Relaxed structures from a DFT study of (CH3)3CNH adsorbed on N/Ti-terminated TiN(100)

They can include metastable forms and reference structures, such as a clean host or a free molecule. Learned potentials proposed many of the starting structures, and made any amorphous part.

A slab (C4H10N49Ti48), relaxed in rev-vdW-DF2 with the first 48 atoms held:
111
Lattice="10.7848 0 0 -4.148 9.9552 0 0 0 25" pbc="T T F"
N 0.01 0 6
Ti 2.084 0.415 6
N 4.158 0.83 6
Ti 6.232 1.244 6
N 8.306 1.659 6
Ti -0.405 2.074 6
N 1.669 2.489 6
Ti 3.743 2.904 6
N 5.817 3.318 6
Ti 7.891 3.733 6
N -0.82 4.148 6
Ti 1.254 4.563 6
N 3.328 4.978 6
Ti 5.402 5.392 6
N 7.476 5.807 6
Ti -1.234 6.222 6
N 0.84 6.637 6
Ti 2.914 7.052 6
N 4.988 7.466 6
Ti 7.062 7.881 6
N -1.649 8.296 6
Ti 0.425 8.711 6
N 2.499 9.126 6
Ti 4.573 9.54 6
Ti 0.01 0 8.115
N 2.084 0.415 8.115
Ti 4.158 0.83 8.115
N 6.232 1.244 8.115
Ti 8.306 1.659 8.115
N -0.405 2.074 8.115
Ti 1.669 2.489 8.115
N 3.743 2.904 8.115
Ti 5.817 3.318 8.115
N 7.891 3.733 8.115
Ti -0.82 4.148 8.115
N 1.254 4.563 8.115
Ti 3.328 4.978 8.115
N 5.402 5.392 8.115
Ti 7.476 5.807 8.115
N -1.234 6.222 8.115
Ti 0.84 6.637 8.115
N 2.914 7.052 8.115
Ti 4.988 7.466 8.115
N 7.062 7.881 8.115
Ti -1.649 8.296 8.115
N 0.425 8.711 8.115
Ti 2.499 9.126 8.115
N 4.573 9.54 8.115
N 0.01 0 10.245
Ti 2.091 0.421 10.223
N 4.161 0.83 10.24
Ti 6.23 1.236 10.222
N 8.307 1.652 10.246
Ti -0.403 2.082 10.223
N 1.669 2.489 10.243
Ti 3.741 2.899 10.225
N 5.816 3.326 10.243
Ti 7.893 3.744 10.222
N -0.821 4.148 10.241
Ti 1.251 4.557 10.226
N 3.328 4.977 10.242
Ti 5.396 5.436 10.234
N 7.472 5.809 10.242
Ti -1.245 6.213 10.219
N 0.843 6.638 10.244
Ti 2.945 7.059 10.216
Ti 7.031 7.869 10.215
N -1.653 8.295 10.244
Ti 0.436 8.719 10.219
N 2.503 9.123 10.244
Ti 4.577 9.498 10.229
N 4.987 7.467 10.267
Ti 4.161 0.829 12.237
Ti 8.307 1.665 12.232
Ti 1.67 2.488 12.239
Ti 5.819 3.311 12.228
Ti -0.822 4.148 12.237
Ti 3.322 4.982 12.243
Ti 7.479 5.815 12.239
Ti 0.828 6.633 12.227
Ti -1.638 8.3 12.228
Ti 2.499 9.12 12.239
Ti -4.133 9.95 12.233
N 2.888 7.042 12.33
N 7.086 7.887 12.337
N 2.084 0.412 12.389
N 6.235 1.246 12.386
N -0.405 2.072 12.387
N 3.746 2.903 12.387
N 7.89 3.731 12.386
N 1.253 4.564 12.389
N 5.403 5.391 12.375
N -1.235 6.225 12.386
N 0.426 8.708 12.388
N 4.576 9.55 12.381
Ti 4.982 7.458 12.565
N 4.937 7.535 14.523
H 4.134 4.867 14.585
H 6.551 5.351 14.865
H 4.966 8.499 14.867
H 2.883 5.971 15.265
C 3.867 5.511 15.443
C 4.941 6.596 15.648
C 6.323 5.924 15.78
H 7.106 6.685 15.918
H 3.795 4.848 16.319
H 6.357 5.224 16.631
C 4.623 7.358 16.943
H 3.633 7.834 16.873
H 5.375 8.144 17.118
H 4.624 6.687 17.815

A slab (C4H10N49Ti48), relaxed in rev-vdW-DF2 with the first 48 atoms held:
111
Lattice="10.7848 0 0 -4.148 9.9552 0 0 0 25" pbc="T T F"
N 0.01 0 6
Ti 2.084 0.415 6
N 4.158 0.83 6
Ti 6.232 1.244 6
N 8.306 1.659 6
Ti -0.405 2.074 6
N 1.669 2.489 6
Ti 3.743 2.904 6
N 5.817 3.318 6
Ti 7.891 3.733 6
N -0.82 4.148 6
Ti 1.254 4.563 6
N 3.328 4.978 6
Ti 5.402 5.392 6
N 7.476 5.807 6
Ti -1.234 6.222 6
N 0.84 6.637 6
Ti 2.914 7.052 6
N 4.988 7.466 6
Ti 7.062 7.881 6
N -1.649 8.296 6
Ti 0.425 8.711 6
N 2.499 9.126 6
Ti 4.573 9.54 6
Ti 0.01 0 8.115
N 2.084 0.415 8.115
Ti 4.158 0.83 8.115
N 6.232 1.244 8.115
Ti 8.306 1.659 8.115
N -0.405 2.074 8.115
Ti 1.669 2.489 8.115
N 3.743 2.904 8.115
Ti 5.817 3.318 8.115
N 7.891 3.733 8.115
Ti -0.82 4.148 8.115
N 1.254 4.563 8.115
Ti 3.328 4.978 8.115
N 5.402 5.392 8.115
Ti 7.476 5.807 8.115
N -1.234 6.222 8.115
Ti 0.84 6.637 8.115
N 2.914 7.052 8.115
Ti 4.988 7.466 8.115
N 7.062 7.881 8.115
Ti -1.649 8.296 8.115
N 0.425 8.711 8.115
Ti 2.499 9.126 8.115
N 4.573 9.54 8.115
N 0.011 0 10.243
Ti 2.083 0.408 10.224
N 4.157 0.837 10.246
Ti 6.234 1.253 10.22
N 8.305 1.659 10.24
Ti -0.409 2.067 10.224
N 1.669 2.489 10.245
Ti 3.74 2.946 10.227
N 5.813 3.32 10.243
Ti 7.882 3.726 10.218
N -0.816 4.15 10.242
Ti 1.284 4.578 10.216
Ti 5.37 5.381 10.216
N 7.472 5.806 10.245
Ti -1.222 6.232 10.222
N 0.842 6.635 10.239
Ti 2.913 7.008 10.233
N 4.988 7.466 10.244
Ti 7.068 7.888 10.224
N -1.647 8.297 10.241
Ti 0.423 8.698 10.224
N 2.5 9.118 10.243
Ti 4.576 9.546 10.224
N 3.328 4.977 10.268
Ti 0.01 0.001 12.239
Ti 4.158 0.824 12.232
Ti 8.305 1.659 12.236
Ti 1.668 2.494 12.237
Ti 5.819 3.323 12.233
Ti -0.831 4.142 12.225
Ti 7.487 5.811 12.228
Ti 0.836 6.632 12.247
Ti 4.993 7.461 12.236
Ti -1.648 8.297 12.238
Ti 2.501 9.135 12.227
N 1.229 4.558 12.331
N 5.424 5.399 12.342
N 2.086 0.417 12.388
N 6.231 1.243 12.385
N -0.404 2.077 12.39
N 3.747 2.896 12.379
N 7.89 3.736 12.386
N -1.237 6.219 12.387
N 2.917 7.057 12.37
N 7.062 7.88 12.389
N 0.427 8.716 12.385
N 4.572 9.539 12.388
Ti 3.315 4.985 12.568
N 3.293 4.923 14.526
H 1.487 7.066 14.533
H 3.814 4.117 14.886
H 3.876 7.552 14.957
H 0.741 5.518 15.092
C 1.44 6.326 15.354
C 2.842 5.76 15.641
C 3.824 6.927 15.864
H 4.834 6.543 16.076
H 1.042 6.864 16.229
H 3.511 7.571 16.703
H 2.06 4.073 16.778
C 2.768 4.905 16.916
H 3.758 4.483 17.151
H 2.44 5.501 17.781

A slab (C4H10N49Ti48), relaxed in rev-vdW-DF2 with the first 48 atoms held:
111
Lattice="10.7848 0 0 -4.148 9.9552 0 0 0 25" pbc="T T F"
N 0.01 0 6
Ti 2.084 0.415 6
N 4.158 0.83 6
Ti 6.232 1.244 6
N 8.306 1.659 6
Ti -0.405 2.074 6
N 1.669 2.489 6
Ti 3.743 2.904 6
N 5.817 3.318 6
Ti 7.891 3.733 6
N -0.82 4.148 6
Ti 1.254 4.563 6
N 3.328 4.978 6
Ti 5.402 5.392 6
N 7.476 5.807 6
Ti -1.234 6.222 6
N 0.84 6.637 6
Ti 2.914 7.052 6
N 4.988 7.466 6
Ti 7.062 7.881 6
N -1.649 8.296 6
Ti 0.425 8.711 6
N 2.499 9.126 6
Ti 4.573 9.54 6
Ti 0.01 0 8.115
N 2.084 0.415 8.115
Ti 4.158 0.83 8.115
N 6.232 1.244 8.115
Ti 8.306 1.659 8.115
N -0.405 2.074 8.115
Ti 1.669 2.489 8.115
N 3.743 2.904 8.115
Ti 5.817 3.318 8.115
N 7.891 3.733 8.115
Ti -0.82 4.148 8.115
N 1.254 4.563 8.115
Ti 3.328 4.978 8.115
N 5.402 5.392 8.115
Ti 7.476 5.807 8.115
N -1.234 6.222 8.115
Ti 0.84 6.637 8.115
N 2.914 7.052 8.115
Ti 4.988 7.466 8.115
N 7.062 7.881 8.115
Ti -1.649 8.296 8.115
N 0.425 8.711 8.115
Ti 2.499 9.126 8.115
N 4.573 9.54 8.115
Ti 2.087 0.425 10.222
N 4.158 0.83 10.243
Ti 6.228 1.24 10.226
N 8.306 1.663 10.243
Ti -0.402 2.087 10.22
N 1.669 2.492 10.241
Ti 3.741 2.9 10.226
N 5.817 3.317 10.242
Ti 7.885 3.765 10.217
N -0.823 4.151 10.243
Ti 1.247 4.558 10.222
N 3.335 4.979 10.243
Ti 5.444 5.401 10.232
Ti -1.274 6.209 10.227
N 0.833 6.636 10.246
Ti 2.923 7.057 10.222
N 4.991 7.463 10.242
Ti 7.063 7.846 10.217
N -1.649 8.296 10.245
Ti 0.432 8.716 10.223
N 2.5 9.125 10.241
Ti 4.569 9.528 10.219
N -4.138 9.951 10.244
N 7.477 5.807 10.268
Ti 0.01 0.012 12.228
Ti 4.158 0.83 12.238
Ti 8.308 1.647 12.226
Ti 1.667 2.492 12.236
Ti 5.823 3.315 12.246
Ti -0.824 4.148 12.239
Ti 3.32 4.977 12.228
Ti 0.846 6.64 12.232
Ti 4.994 7.47 12.238
Ti -1.655 8.298 12.231
Ti 2.5 9.124 12.237
N 7.893 3.707 12.332
N 7.06 7.903 12.343
N 2.082 0.414 12.388
N 6.234 1.243 12.389
N -0.408 2.074 12.388
N 3.741 2.906 12.386
N 1.254 4.567 12.386
N 5.397 5.393 12.37
N -1.226 6.23 12.377
N 2.912 7.049 12.387
N 0.424 8.71 12.387
N 4.576 9.541 12.386
Ti 7.47 5.793 12.569
H 5.386 3.97 14.53
N 7.535 5.769 14.527
H -2.466 6.323 14.886
H 6.943 3.206 15.04
H 4.918 6.35 15.022
C 6.142 3.9 15.335
C 6.718 5.292 15.646
C 5.558 6.272 15.917
H 5.95 7.273 16.149
H 5.62 3.482 16.21
H 8.423 4.476 16.728
H 4.928 5.938 16.758
C 7.598 5.182 16.901
H 8.03 6.164 17.153
H 7.018 4.835 17.77

A slab (C4H10N49Ti48), relaxed in rev-vdW-DF2 with the first 48 atoms held:
111
Lattice="10.7848 0 0 -4.148 9.9552 0 0 0 25" pbc="T T F"
N 0.01 0 6
Ti 2.084 0.415 6
N 4.158 0.83 6
Ti 6.232 1.244 6
N 8.306 1.659 6
Ti -0.405 2.074 6
N 1.669 2.489 6
Ti 3.743 2.904 6
N 5.817 3.318 6
Ti 7.891 3.733 6
N -0.82 4.148 6
Ti 1.254 4.563 6
N 3.328 4.978 6
Ti 5.402 5.392 6
N 7.476 5.807 6
Ti -1.234 6.222 6
N 0.84 6.637 6
Ti 2.914 7.052 6
N 4.988 7.466 6
Ti 7.062 7.881 6
N -1.649 8.296 6
Ti 0.425 8.711 6
N 2.499 9.126 6
Ti 4.573 9.54 6
Ti 0.01 0 8.115
N 2.084 0.415 8.115
Ti 4.158 0.83 8.115
N 6.232 1.244 8.115
Ti 8.306 1.659 8.115
N -0.405 2.074 8.115
Ti 1.669 2.489 8.115
N 3.743 2.904 8.115
Ti 5.817 3.318 8.115
N 7.891 3.733 8.115
Ti -0.82 4.148 8.115
N 1.254 4.563 8.115
Ti 3.328 4.978 8.115
N 5.402 5.392 8.115
Ti 7.476 5.807 8.115
N -1.234 6.222 8.115
Ti 0.84 6.637 8.115
N 2.914 7.052 8.115
Ti 4.988 7.466 8.115
N 7.062 7.881 8.115
Ti -1.649 8.296 8.115
N 0.425 8.711 8.115
Ti 2.499 9.126 8.115
N 4.573 9.54 8.115
N 0.011 0.001 10.24
Ti 2.082 0.407 10.221
N 4.159 0.823 10.246
Ti 6.233 1.252 10.224
N 8.305 1.659 10.243
Ti -0.408 2.068 10.224
N 1.668 2.497 10.243
Ti 3.745 2.915 10.223
N 5.815 3.318 10.241
Ti 7.885 3.727 10.225
N -0.82 4.148 10.244
Ti 1.253 4.607 10.234
N 3.325 4.979 10.24
Ti 5.391 5.382 10.221
N 7.48 5.808 10.244
Ti -1.203 6.233 10.215
Ti 2.884 7.037 10.215
N 4.984 7.465 10.243
Ti 7.071 7.889 10.218
N -1.645 8.294 10.243
Ti 0.428 8.668 10.228
N 2.499 9.125 10.245
Ti 4.578 9.547 10.224
N 0.84 6.638 10.267
Ti 0.011 0 12.236
Ti 4.157 0.836 12.232
Ti 8.306 1.658 12.239
Ti 1.667 2.481 12.227
Ti 5.815 3.317 12.238
Ti -0.826 4.154 12.238
Ti 3.332 4.983 12.244
Ti 7.466 5.803 12.228
Ti 4.999 7.472 12.226
Ti -1.651 8.291 12.235
Ti 2.501 9.12 12.236
N -1.258 6.214 12.336
N 2.94 7.056 12.33
N 2.085 0.417 12.385
N 6.23 1.242 12.388
N -0.404 2.075 12.388
N 3.74 2.899 12.385
N 7.89 3.734 12.389
N 1.251 4.561 12.375
N 5.404 5.395 12.387
N 7.062 7.879 12.386
N 0.422 8.719 12.38
N 4.572 9.538 12.39
Ti 0.848 6.631 12.565
N 0.855 6.721 14.522
H 2.622 4.569 14.591
H 0.202 4.083 14.853
H 0.459 7.601 14.865
H 3.345 6.067 15.282
C 2.614 5.263 15.452
C 1.203 5.85 15.648
C 0.185 4.698 15.769
H -0.831 5.099 15.901
H 2.929 4.676 16.329
H 0.416 4.037 16.62
C 1.19 6.671 16.946
H 1.925 7.488 16.889
H 0.193 7.111 17.108
H 1.43 6.047 17.819

A slab (C4H10N49Ti48), relaxed in rev-vdW-DF2 with the first 48 atoms held:
111
Lattice="10.7848 0 0 -4.148 9.9552 0 0 0 25" pbc="T T F"
N 0.01 0 6
Ti 2.084 0.415 6
N 4.158 0.83 6
Ti 6.232 1.244 6
N 8.306 1.659 6
Ti -0.405 2.074 6
N 1.669 2.489 6
Ti 3.743 2.904 6
N 5.817 3.318 6
Ti 7.891 3.733 6
N -0.82 4.148 6
Ti 1.254 4.563 6
N 3.328 4.978 6
Ti 5.402 5.392 6
N 7.476 5.807 6
Ti -1.234 6.222 6
N 0.84 6.637 6
Ti 2.914 7.052 6
N 4.988 7.466 6
Ti 7.062 7.881 6
N -1.649 8.296 6
Ti 0.425 8.711 6
N 2.499 9.126 6
Ti 4.573 9.54 6
Ti 0.01 0 8.115
N 2.084 0.415 8.115
Ti 4.158 0.83 8.115
N 6.232 1.244 8.115
Ti 8.306 1.659 8.115
N -0.405 2.074 8.115
Ti 1.669 2.489 8.115
N 3.743 2.904 8.115
Ti 5.817 3.318 8.115
N 7.891 3.733 8.115
Ti -0.82 4.148 8.115
N 1.254 4.563 8.115
Ti 3.328 4.978 8.115
N 5.402 5.392 8.115
Ti 7.476 5.807 8.115
N -1.234 6.222 8.115
Ti 0.84 6.637 8.115
N 2.914 7.052 8.115
Ti 4.988 7.466 8.115
N 7.062 7.881 8.115
Ti -1.649 8.296 8.115
N 0.425 8.711 8.115
Ti 2.499 9.126 8.115
N 4.573 9.54 8.115
Ti 2.088 0.422 10.224
N 4.158 0.829 10.243
Ti 6.228 1.237 10.225
N 8.306 1.663 10.244
Ti -0.401 2.086 10.218
N 1.669 2.49 10.24
Ti 3.739 2.899 10.224
N 5.817 3.318 10.244
Ti 7.889 3.765 10.215
N -0.823 4.151 10.243
Ti 1.248 4.558 10.222
N 3.336 4.979 10.243
Ti 5.445 5.407 10.234
Ti -1.276 6.208 10.229
N 0.833 6.635 10.246
Ti 2.924 7.057 10.223
N 4.99 7.464 10.241
Ti 7.06 7.849 10.215
N -1.649 8.296 10.245
Ti 0.431 8.715 10.224
N 2.499 9.123 10.241
Ti 4.568 9.526 10.221
N -4.138 9.951 10.243
N 7.477 5.808 10.267
Ti 0.01 0.012 12.227
Ti 4.157 0.829 12.239
Ti 8.306 1.647 12.228
Ti 1.668 2.49 12.236
Ti 5.825 3.314 12.238
Ti -0.824 4.144 12.236
Ti 3.322 4.973 12.227
Ti 0.845 6.639 12.232
Ti 4.992 7.471 12.243
Ti -1.656 8.297 12.236
Ti 2.499 9.123 12.238
N 7.893 3.707 12.334
N 7.055 7.908 12.33
N 2.082 0.413 12.39
N 6.233 1.244 12.389
N -0.408 2.074 12.387
N 3.743 2.905 12.388
N 1.256 4.565 12.385
N 5.402 5.389 12.376
N -1.226 6.223 12.381
N 2.911 7.048 12.385
N 0.423 8.709 12.388
N 4.575 9.542 12.387
Ti 7.469 5.81 12.563
N 7.559 5.841 14.52
H 4.897 6.616 14.633
H 5.387 4.182 14.785
H -2.261 5.907 14.857
H 5.974 7.825 15.413
C 5.528 6.825 15.517
C 6.628 5.755 15.649
C 5.977 4.358 15.701
H 6.75 3.578 15.775
H 4.858 6.824 16.392
H 5.292 4.26 16.559
H 7.86 6.995 16.948
C 7.396 5.997 16.957
H 8.191 5.244 17.078
H 6.731 5.934 17.831
